Relaxed surfaces of Ga2O3 (Ia-3)

Miller indices refer to the conventional cell with roughly a = 9.2 Å. A slab's termination, or an adsorbate's site, needn't be the most stable one. Unless it was free, the lattice is the bulk crystal's, which may come from another functional.

A (111) slab (64 Ga and 96 O atoms), relaxed in r2SCAN:
160
Lattice="13.1009 0 0 6.5505 11.3457 0 0 0 23.9138" pbc="T T F"
O 5.029 2.803 6.933
O 8.159 2.954 6.933
O 6.464 5.589 6.933
O 6.772 0.044 7.254
O 3.203 5.459 7.254
O 13.238 5.722 7.329
O 9.677 5.843 7.254
O 11.437 8.366 7.329
O 14.627 8.603 7.329
O 14.827 3.06 7.479
O 8.338 8.321 7.479
O 16.138 11.31 7.479
Ga 6.55 3.782 7.649
Ga 11.438 6.433 7.709
Ga 14.911 6.689 7.709
Ga 12.954 9.569 7.709
Ga 5.238 1.137 7.901
Ga 8.193 1.241 7.896
Ga 3.529 3.63 7.896
Ga 9.497 3.968 7.901
Ga 4.916 6.241 7.901
Ga 7.93 6.474 7.896
O 12.722 1.797 8.001
Ga 13.162 3.838 7.975
Ga 9.844 9.374 7.975
Ga 16.297 9.48 7.975
O 18.284 10.119 8.001
O 8.296 10.775 8.001
Ga 11.186 0.733 8.175
Ga 1.592 1.291 8.175
Ga 6.873 9.321 8.175
O 11.34 4.371 8.445
O 16.746 7.635 8.445
O 11.216 10.685 8.445
O 3.533 1.718 8.698
O 9.846 2.201 8.698
O 6.272 7.427 8.698
O 6.616 2.045 8.902
O 5.013 4.593 8.902
O 8.022 4.707 8.902
O 14.58 6.639 9.591
O 11.561 6.745 9.591
O 13.162 9.307 9.591
O 13.404 3.839 9.909
O 9.723 9.163 9.909
O 16.175 9.689 9.909
O 11.445 0.628 10.104
O 1.372 1.12 10.104
O 6.834 9.597 10.104
O 8.361 0.665 10.208
O 2.945 3.772 10.208
O 8.345 6.909 10.208
Ga 11.671 4.828 10.38
Ga 16.185 7.694 10.38
Ga 11.446 10.17 10.38
Ga 12.844 2.003 10.517
Ga 13.101 7.564 10.523
Ga 18.045 10.121 10.517
Ga 8.414 10.567 10.517
Ga 3.29 1.929 10.618
Ga 9.785 1.885 10.618
Ga 6.576 7.532 10.618
Ga 6.839 1.775 10.791
Ga 4.668 4.535 10.791
Ga 8.144 5.035 10.791
Ga 14.758 4.996 10.798
Ga 10.048 7.412 10.798
Ga 14.496 10.283 10.798
O 3.541 0.027 11.115
O 5.1 2.564 11.091
O 8.331 3.134 11.091
O 11.307 3.054 11.115
O 6.221 5.647 11.091
O 4.803 8.265 11.115
O 10.15 5.475 11.33
O 16.386 6.052 11.33
O 12.767 11.164 11.33
O 13.066 5.823 11.525
O 14.626 8.404 11.525
O 11.611 8.464 11.525
O 13.136 1.74 12.389
O 8.04 10.445 12.389
O 18.127 10.506 12.389
O 9.816 1.511 12.584
O 2.951 2.089 12.584
O 6.884 7.745 12.584
O 6.88 1.917 12.823
O 4.77 4.429 12.823
O 14.895 4.51 12.799
O 8.001 5 12.823
O 9.56 7.537 12.799
O 14.849 10.644 12.799
Ga 3.053 0.151 13.116
Ga 4.957 2.529 13.123
Ga 11.443 2.568 13.116
Ga 8.432 3.028 13.123
Ga 6.262 5.789 13.123
Ga 5.155 8.626 13.116
Ga 6.525 0.032 13.296
Ga 9.81 5.635 13.296
Ga 3.316 5.679 13.296
Ga 0 0 13.391
Ga 13.358 5.561 13.397
Ga 11.237 8.343 13.397
Ga 14.707 8.788 13.397
Ga 14.531 2.736 13.534
Ga 8.205 8.74 13.534
Ga 16.567 11.216 13.534
O 4.756 0.655 13.706
O 10.156 3.792 13.706
O 4.739 6.899 13.706
O 11.729 6.444 13.81
O 14.757 6.935 13.81
O 12.817 9.312 13.81
O 12.798 3.725 14.005
O 16.577 9.221 14.005
O 9.928 9.746 14.005
O 1.54 0.819 14.323
O 11.622 0.925 14.323
O 6.489 9.603 14.323
O 5.079 2.856 15.011
O 8.088 2.97 15.011
O 6.485 5.519 15.011
O 6.829 0.137 15.216
O 3.255 5.363 15.216
O 9.568 5.846 15.216
O 14.862 3.193 15.469
O 8.435 8.225 15.469
O 16.006 11.274 15.469
Ga 11.509 6.272 15.739
Ga 15.015 6.831 15.739
Ga 12.779 9.588 15.739
Ga 13.04 3.726 15.939
O 13.479 5.767 15.912
O 11.355 8.135 15.912
O 14.468 8.79 15.912
Ga 16.455 9.43 15.939
Ga 9.808 9.535 15.939
Ga 5.171 1.089 16.017
Ga 8.185 1.323 16.013
Ga 3.603 3.596 16.013
Ga 9.572 3.934 16.017
Ga 4.908 6.323 16.017
Ga 7.863 6.427 16.013
Ga 11.29 0.875 16.205
Ga 1.663 1.13 16.205
Ga 6.698 9.34 16.205
Ga 6.55 3.782 16.265
O 11.375 4.504 16.434
O 16.614 7.599 16.434
O 11.314 10.589 16.434
O 12.964 1.842 16.585
O 18.125 10.306 16.585
O 8.214 10.544 16.585
O 3.424 1.721 16.66
O 9.898 2.105 16.66
O 6.329 7.52 16.66
O 6.637 1.975 16.981
O 4.942 4.61 16.981
O 8.072 4.76 16.981
